Relaxed structures from a DFT study of the aqueous equilibrium [TeCl5]⁻ + Cl⁻ ⇌ [TeCl6]²⁻

They can include metastable forms and fragments. Learned potentials proposed many of the starting structures.

A dissolved species (6 Cl and 1 Te atoms, charge -2, singlet), relaxed in B3LYP-D4 in a continuum of water:
7
pbc="F F F"
Te -0.001 0 0
Cl -2.325 -0.238 -1.142
Cl 2.322 0.238 1.14
Cl 1.162 -0.708 -2.215
Cl -0.11 -2.49 0.74
Cl -1.16 0.709 2.215
Cl 0.112 2.489 -0.739

A dissolved species with 12 outer waters (6 Cl, 24 H, 12 O and 1 Te atoms, charge -2, singlet), relaxed in B3LYP-D4 in a continuum of water:
43
pbc="F F F"
Te -3.152 -0.61 -1.8
Cl -1.83 1.363 -3.032
Cl -3.201 0.788 0.481
Cl -4.388 -2.478 -0.641
Cl -0.813 -1.877 -1.198
Cl -3.179 -1.889 -3.97
Cl -5.314 0.481 -2.422
O 0.288 2.657 -0.919
H -0.446 2.349 -1.484
H -0.12 2.85 -0.037
O 0.598 -0.667 -3.992
H 0.285 -1.345 -3.367
H -0.055 0.049 -3.88
O -1.61 -0.951 2.696
H -1.506 -1.875 2.359
H -2.169 -0.505 2.029
O -0.82 2.864 1.586
H -0.295 2.127 1.984
H -1.662 2.44 1.343
O 2.86 0.146 -2.589
H 2.105 -0.131 -3.162
H 2.476 0.117 -1.682
O 0.618 0.649 2.464
H 0.988 0.45 1.572
H -0.139 0.021 2.568
O -1.281 -3.45 1.597
H -1.197 -3.14 0.674
H -2.101 -3.968 1.61
O 2.573 2.972 -2.573
H 1.802 2.995 -1.972
H 2.758 2.012 -2.66
O 2.413 0.308 4.52
H 2.655 -0.63 4.526
H 1.78 0.398 3.766
O 1.419 0.259 -0.189
H 1.034 1.128 -0.47
H 0.736 -0.39 -0.446
O 4.933 -1.65 -2.833
H 5.719 -1.119 -3.029
H 4.202 -0.991 -2.745
O -2.669 -0.726 5.241
H -2.287 -0.808 4.335
H -2.009 -0.221 5.739
